Relaxed structures from a DFT study of the aqueous cleavage of the Si-As bond of SiH2(OH)-AsH2 (a cluster model of arsenic-doped silicon) by F⁻; 3 further explicit waters

They can include metastable forms and fragments. Learned potentials proposed many of the starting structures.

The reactants' complex (1 As, 1 F, 11 H, 4 O and 1 Si atoms, charge -1, singlet), relaxed in B3LYP-D4 in a continuum of water:
18
pbc="F F F"
O 0.303 -2.193 0.118
Si 1.513 -1.224 0.672
As 2.374 0.156 -1.071
F -1.818 -1.032 -0.595
O -0.976 1.005 -1.996
O -2.202 0.258 1.638
O -1.296 2.587 0.325
H -0.554 -1.748 -0.19
H 2.548 -2.125 1.237
H 1.032 -0.311 1.746
H 3.331 -0.91 -1.592
H 3.416 0.791 -0.156
H -1.3 0.202 -1.501
H -0.011 0.89 -2.035
H -2.075 -0.275 0.804
H -1.518 -0.065 2.244
H -1.612 1.849 0.893
H -1.154 2.145 -0.541

The products' complex (1 As, 1 F, 11 H, 4 O and 1 Si atoms, charge -1, singlet), relaxed in B3LYP-D4 in a continuum of water:
18
pbc="F F F"
O -0.396 0.147 1.125
Si 0.257 -1.267 1.429
As 0.653 -0.733 -2.755
F 1.765 -1.385 0.777
O -0.698 1.98 3.038
O -2.321 0.395 -0.713
O 0.969 1.954 -0.35
H -0.034 -1.869 -2.009
H 0.493 -1.522 2.875
H -0.47 -2.413 0.822
H 0.367 -1.337 -4.126
H 2.029 -1.383 -2.658
H -0.572 1.293 2.323
H -0.059 2.675 2.826
H -1.847 0.35 -1.557
H -1.604 0.288 -0.027
H 0.982 1.542 -1.229
H 0.486 1.288 0.208

An intermediate (1 As, 1 F, 11 H, 4 O and 1 Si atoms, charge -1, singlet), relaxed in B3LYP-D4 in a continuum of water:
18
pbc="F F F"
O -0.611 0.083 -0.719
Si -1.851 -0.016 0.442
As -3.656 -0.606 -1.276
F -0.646 0.388 1.662
O 1.625 1.611 -0.536
O 3.45 -0.11 0.545
O 1.52 -1.184 2.291
H -0.921 -0.085 -1.621
H -2.64 1.192 0.809
H -2.133 -1.306 1.131
H -3.347 0.456 -2.336
H -2.916 -1.702 -2.048
H 1.824 1.922 -1.432
H 0.796 1.074 -0.626
H 2.835 0.519 0.087
H 3.706 -0.749 -0.136
H 2.225 -0.851 1.693
H 0.739 -0.637 2.069

An intermediate (1 As, 1 F, 11 H, 4 O and 1 Si atoms, charge -1, singlet), relaxed in B3LYP-D4 in a continuum of water:
18
pbc="F F F"
O -1.571 -1.213 -1.266
Si -2.436 -0.564 -0.06
As 1.048 -0.965 2.404
F -2.13 1.041 0.047
O 1.84 0.993 -1.99
O 1.023 -1.461 -0.969
O 0.716 1.828 0.365
H -0.572 -1.338 -1.166
H -3.865 -0.671 -0.405
H -2.099 -1.109 1.268
H 2.219 -0.136 2.95
H 0.013 -0.02 3.024
H 1.426 1.399 -1.187
H 1.285 1.28 -2.731
H 1.371 -0.655 -1.419
H 1.108 -1.249 -0.003
H -0.248 1.829 0.234
H 0.871 1.009 0.904

A reactant or product on its own (1 As, 5 H, 1 O and 1 Si atoms, singlet), relaxed in B3LYP-D4 in a continuum of water:
8
pbc="F F F"
O -0.643 0.157 1.534
Si -0.761 0.339 -0.118
As 1.219 -0.132 -1.34
H -0.331 -0.695 1.877
H -1.839 -0.531 -0.658
H -1.136 1.759 -0.305
H 2.106 0.59 -0.33
H 1.386 -1.488 -0.66

A reactant or product on its own (1 F, 3 H, 1 O and 1 Si atoms, singlet), relaxed in B3LYP-D4 in a continuum of water:
6
pbc="F F F"
O -0.618 -0.205 1.094
Si 0.329 -0.025 -0.227
F -0.372 -0.743 -1.506
H -1.411 0.343 1.208
H 0.497 1.389 -0.607
H 1.575 -0.759 0.037
